Relaxed point defects in Bi2SbTe3 (P-3m1)

Each is one defect in a periodic cell, named by the atoms that it adds and removes. Nearby atoms may have rearranged, and its site needn't be the most stable one. Unless it was free, the lattice is the bulk crystal's, which may come from another functional.

One Te vacancy (Bi28Sb14Te41), relaxed in r2SCAN+rVV10:
83
Lattice="8.7647 7.5905 0 10.9559 -3.7952 0 -4.3824 0 -24.6541" pbc="T T T"
Te 8.732 2.478 -23.151
Te 2.25 -1.263 -23.15
Te -0.061 2.545 -23.147
Te 4.397 2.472 -23.146
Te 13.186 2.575 -23.146
Te 6.538 6.379 -23.149
Bi 4.531 -0.089 -21.461
Bi 8.617 -0.082 -21.461
Bi 0.017 -0.001 -21.482
Bi 2.191 3.795 -21.484
Bi 6.565 3.812 -21.481
Bi 10.945 3.781 -21.483
Bi 15.34 3.97 -21.462
Te 2.267 1.241 -19.467
Te 10.895 1.213 -19.469
Te 4.366 5.136 -19.467
Te 4.364 -2.539 -19.403
Te 8.782 -2.542 -19.404
Te 6.574 1.285 -19.402
Te 8.764 5.061 -19.414
Bi 2.188 -1.257 -17.384
Bi 6.573 -1.263 -17.366
Bi 0.035 2.5 -17.41
Bi 8.775 2.532 -17.383
Bi 13.107 2.514 -17.41
Bi 4.391 2.577 -17.413
Bi 6.571 6.318 -17.384
Te 0.007 -0.007 -15.654
Te 4.384 0.023 -15.676
Te 8.787 -0.012 -15.675
Te 2.192 3.794 -15.665
Te 6.582 3.802 -15.655
Te 10.951 3.796 -15.655
Te 15.321 3.784 -15.674
Sb 8.767 -2.531 -13.093
Sb 2.189 1.271 -13.077
Sb 6.571 1.27 -13.093
Sb 10.96 1.265 -13.078
Sb 4.378 5.056 -13.073
Sb 8.762 5.062 -13.071
Sb 13.145 5.057 -13.093
Sb 2.197 -1.263 -11.589
Sb 6.575 -1.265 -11.604
Sb 10.953 -1.266 -11.584
Sb 4.386 2.527 -11.582
Sb 8.764 2.526 -11.59
Sb 13.147 2.533 -11.584
Sb 6.57 6.329 -11.585
Te -0.005 -0.001 -8.996
Te 4.381 0 -8.997
Te 8.763 -0.001 -9.002
Te 13.143 -0.003 -8.996
Te 6.57 3.796 -8.998
Te 10.951 3.798 -8.997
Te 15.335 3.796 -8.998
Bi 8.762 -2.532 -7.274
Bi 2.192 1.263 -7.271
Bi 6.574 1.266 -7.269
Bi 10.955 1.265 -7.274
Bi 15.337 1.265 -7.269
Bi 8.762 5.058 -7.269
Bi 13.145 5.062 -7.269
Te 6.562 -1.258 -5.237
Te 10.956 -1.266 -5.239
Te 4.383 2.523 -5.241
Te 8.77 2.533 -5.239
Te 13.155 2.533 -5.236
Te 6.568 6.329 -5.24
Te 10.957 6.313 -5.233
Bi 0.001 0.002 -3.188
Bi 4.379 -0.002 -3.179
Bi 8.767 -0.001 -3.191
Bi 13.145 -0.003 -3.188
Bi 6.576 3.794 -3.196
Bi 10.96 3.792 -3.176
Bi 15.34 3.796 -3.179
Te 8.789 -2.518 -1.474
Te 10.956 1.235 -1.471
Te 2.17 1.277 -1.469
Te 6.573 1.268 -1.48
Te 15.347 1.266 -1.48
Te 8.766 5.054 -1.48
Te 13.151 5.06 -1.466
